Relaxed structures: Fm-3m Th(100) on Amm2 BaTiO3(100)

5 cells of Th(100) on 4 of BaTiO3(100), with [031] along [011]; the film is strained by +1.2% and +1.0% in the plane and −0.9% along its normal. The learned potential PET-MAD placed the film on the substrate, for up to three pairs of terminations. DFT then relaxed up to 6 Å on each side of the interface, with the rest of the substrate held and the rest of the film rigid, and the same atoms of each slab alone.

The interface (Ba20O60Th25Ti20), relaxed in r2SCAN+rVV10:
125
Lattice="8.0268 0 0 0.0211 8.0268 0 0 0 43.2" pbc="T T F"
O 2.067 2.065 6.83
O 6.081 2.065 6.83
O 2.078 6.078 6.83
O 6.091 6.078 6.83
Ba 0.015 4.011 6.877
Ba 4.028 4.011 6.877
Ba 0.026 8.024 6.877
Ba 4.039 8.024 6.877
O 2.048 0.068 8.736
O 6.061 0.068 8.736
O 0.071 2.046 8.736
Ti 1.984 1.973 8.722
O 4.084 2.046 8.736
Ti 5.997 1.973 8.722
O 2.058 4.082 8.736
O 6.072 4.082 8.736
Ti 1.995 5.986 8.722
Ti 6.008 5.986 8.722
O 0.081 6.06 8.736
O 4.095 6.06 8.736
Ba 0.006 0.003 10.773
Ba 4.019 0.003 10.773
O 2.067 2.062 10.765
O 6.08 2.062 10.765
Ba 0.017 4.017 10.773
Ba 4.03 4.017 10.773
O 2.077 6.075 10.765
O 6.09 6.075 10.765
O 2.055 0.081 12.735
O 6.069 0.081 12.735
Ti 1.97 1.965 12.735
Ti 5.984 1.965 12.735
O 0.087 2.055 12.735
O 4.1 2.055 12.735
O 2.066 4.095 12.735
O 6.08 4.095 12.735
Ti 1.981 5.979 12.735
Ti 5.994 5.979 12.735
O 0.097 6.069 12.735
O 4.111 6.069 12.735
Ba 0.005 0.005 14.721
Ba 4.019 0.005 14.721
O 2.067 2.062 14.721
O 6.08 2.062 14.721
Ba 0.016 4.019 14.721
Ba 4.029 4.019 14.721
O 2.078 6.075 14.721
O 6.091 6.075 14.721
O 2.055 0.081 16.706
O 6.069 0.081 16.706
Ti 1.97 1.965 16.706
Ti 5.984 1.965 16.706
O 0.087 2.055 16.706
O 4.1 2.055 16.706
O 2.066 4.095 16.706
O 6.08 4.095 16.706
Ti 1.981 5.979 16.706
Ti 5.994 5.979 16.706
O 0.097 6.069 16.706
O 4.111 6.069 16.706
Ba 0.005 0.005 18.692
Ba 4.019 0.005 18.692
O 2.067 2.062 18.692
O 6.08 2.062 18.692
Ba 0.016 4.019 18.692
Ba 4.029 4.019 18.692
O 2.078 6.075 18.692
O 6.091 6.075 18.692
Ti 1.999 2.009 20.647
Ti 6.026 2.019 20.649
Ti 2.023 6.007 20.649
Ti 6.052 6.018 20.649
O 2.045 0.057 20.705
O 6.066 0.063 20.706
O 0.067 2.053 20.703
O 4.076 2.052 20.704
O 2.054 4.074 20.701
O 6.078 4.067 20.706
O 0.069 6.057 20.703
O 4.091 6.057 20.705
Ba 0.029 0.024 22.638
Ba 4.04 0.025 22.568
Ba 4.053 4.041 22.636
O 2.042 2.039 22.699
O 6.054 2.054 22.703
Ba 0.034 4.044 22.681
O 2.071 6.046 22.705
O 6.086 6.071 22.706
Ti 1.93 1.93 24.604
Ti 5.944 2.143 24.612
Ti 2.16 5.937 24.616
Ti 6.173 6.159 24.618
O 8.029 1.956 24.748
O 5.973 4.087 24.749
O 2.143 4.006 24.756
O 0.093 6.14 24.75
O 5.941 0.082 24.916
O 4.01 1.916 24.893
O 4.111 6.183 24.896
O 2.183 8.023 24.889
Th 4.034 0.034 26.376
Th 7.668 1.619 27.124
Th 2.442 3.644 27.137
Th 5.655 4.417 27.124
Th 0.418 6.436 27.13
Th 1.699 0.837 29.587
Th 4.871 2.338 29.576
Th 3.223 5.715 29.58
Th 6.365 7.206 29.581
Th 0.033 4.026 29.694
Th 4.031 0.005 32.106
Th 7.246 1.61 32.106
Th 2.434 3.216 32.106
Th 5.649 4.821 32.106
Th 0.837 6.426 32.106
Th 1.626 0.81 34.396
Th 4.84 2.416 34.396
Th 0.029 4.021 34.396
Th 3.244 5.626 34.396
Th 6.458 7.232 34.396
Th 4.031 0.014 36.667
Th 7.246 1.619 36.667
Th 2.434 3.224 36.667
Th 5.649 4.83 36.667
Th 0.837 6.435 36.667

The strained slab of Fm-3m Th(100) alone (Th25), relaxed in r2SCAN+rVV10:
25
Lattice="8.0268 0 0 0.0211 8.0268 0 0 0 22.4" pbc="T T F"
Th 7.229 1.504 6.302
Th 2.415 3.109 6.302
Th 5.632 4.714 6.302
Th 0.82 6.318 6.302
Th 4.034 7.924 6.301
Th 1.607 0.7 8.669
Th 4.822 2.306 8.669
Th 0.01 3.912 8.671
Th 3.226 5.517 8.669
Th 6.44 7.123 8.669
Th 7.228 1.502 11.208
Th 2.416 3.108 11.208
Th 5.631 4.713 11.208
Th 0.819 6.318 11.208
Th 4.034 7.924 11.208
Th 1.608 0.702 13.498
Th 4.823 2.308 13.498
Th 0.011 3.913 13.498
Th 3.226 5.518 13.498
Th 6.441 7.124 13.498
Th 7.228 1.511 15.769
Th 2.416 3.117 15.769
Th 5.631 4.722 15.769
Th 0.819 6.327 15.769
Th 4.034 7.933 15.769

The interface (Ba20O60Th25Ti20), relaxed in r2SCAN+rVV10:
125
Lattice="8.0268 0 0 0.0211 8.0268 0 0 0 44.8" pbc="T T F"
O 2.101 0.146 7.295
O 6.114 0.146 7.295
O 0.157 2.097 7.294
O 4.17 2.097 7.294
O 2.112 4.159 7.295
O 6.125 4.159 7.295
O 0.167 6.111 7.294
O 4.181 6.111 7.294
Ti 1.956 1.95 7.415
Ti 5.97 1.95 7.415
Ti 1.967 5.963 7.415
Ti 5.98 5.963 7.415
Ba 0.008 0.006 9.212
Ba 4.022 0.006 9.212
Ba 0.019 4.019 9.212
Ba 4.032 4.019 9.212
O 2.075 2.068 9.294
O 6.088 2.068 9.294
O 2.085 6.081 9.294
O 6.099 6.081 9.294
O 2.066 0.1 11.281
O 6.08 0.1 11.281
Ti 1.951 1.947 11.297
Ti 5.965 1.947 11.297
O 0.108 2.064 11.28
O 4.121 2.064 11.28
O 2.077 4.114 11.281
O 6.09 4.114 11.281
Ti 1.962 5.961 11.297
Ti 5.975 5.961 11.297
O 0.118 6.078 11.28
O 4.132 6.078 11.28
Ba 0.005 0.005 13.261
Ba 4.019 0.005 13.261
O 2.067 2.062 13.261
O 6.08 2.062 13.261
Ba 0.016 4.019 13.261
Ba 4.029 4.019 13.261
O 2.078 6.075 13.261
O 6.091 6.075 13.261
O 2.055 0.081 15.247
O 6.069 0.081 15.247
Ti 1.97 1.965 15.247
Ti 5.984 1.965 15.247
O 0.087 2.055 15.247
O 4.1 2.055 15.247
O 2.066 4.095 15.247
O 6.08 4.095 15.247
Ti 1.981 5.979 15.247
Ti 5.994 5.979 15.247
O 0.097 6.069 15.247
O 4.111 6.069 15.247
Ba 0.005 0.005 17.233
Ba 4.019 0.005 17.233
O 2.067 2.062 17.233
O 6.08 2.062 17.233
Ba 0.016 4.019 17.233
Ba 4.029 4.019 17.233
O 2.078 6.075 17.233
O 6.091 6.075 17.233
O 2.055 0.081 19.219
O 6.069 0.081 19.219
Ti 1.97 1.965 19.219
Ti 5.984 1.965 19.219
O 0.087 2.055 19.219
O 4.1 2.055 19.219
O 2.066 4.095 19.219
O 6.08 4.095 19.219
Ti 1.981 5.979 19.219
Ti 5.994 5.979 19.219
O 0.097 6.069 19.219
O 4.111 6.069 19.219
Ba 0.015 0.014 21.187
Ba 4.029 0.014 21.194
Ba 0.025 4.028 21.183
Ba 4.039 4.029 21.187
O 2.054 2.035 21.26
O 6.054 2.03 21.261
O 2.059 6.061 21.259
O 6.06 6.056 21.26
Ti 2.048 2.029 23.145
Ti 6.049 2.023 23.145
Ti 6.053 6.048 23.147
Ti 2.052 6.054 23.146
O 0.043 2.025 23.25
O 2.058 4.049 23.249
O 6.05 4.034 23.25
O 0.038 6.059 23.25
O 2.042 0.034 23.282
O 6.046 0.023 23.282
O 4.054 2.031 23.282
O 4.053 6.054 23.281
Ba 0.03 0.027 25.048
Ba 0.04 4.04 24.982
Ba 4.052 4.041 25.049
Ba 4.042 0.027 25.122
O 6.118 2.031 25.48
O 2.043 2.098 25.48
O 1.987 6.047 25.477
O 6.061 5.982 25.474
Th 6.392 1.963 27.672
Th 2.108 2.376 27.673
Th 6.001 5.703 27.669
Th 1.709 6.112 27.67
Th 4.041 0.023 28.681
Th 0.041 4.034 30.387
Th 1.497 0.819 30.629
Th 4.852 2.564 30.634
Th 3.253 5.499 30.629
Th 6.607 7.241 30.634
Th 4.042 0.017 33.095
Th 7.257 1.622 33.095
Th 2.445 3.228 33.095
Th 5.66 4.833 33.095
Th 0.848 6.438 33.095
Th 1.636 0.822 35.385
Th 4.851 2.428 35.385
Th 0.039 4.033 35.385
Th 3.254 5.638 35.385
Th 6.469 7.244 35.385
Th 4.041 0.026 37.656
Th 7.256 1.631 37.656
Th 2.444 3.236 37.656
Th 5.659 4.842 37.656
Th 0.848 6.447 37.656
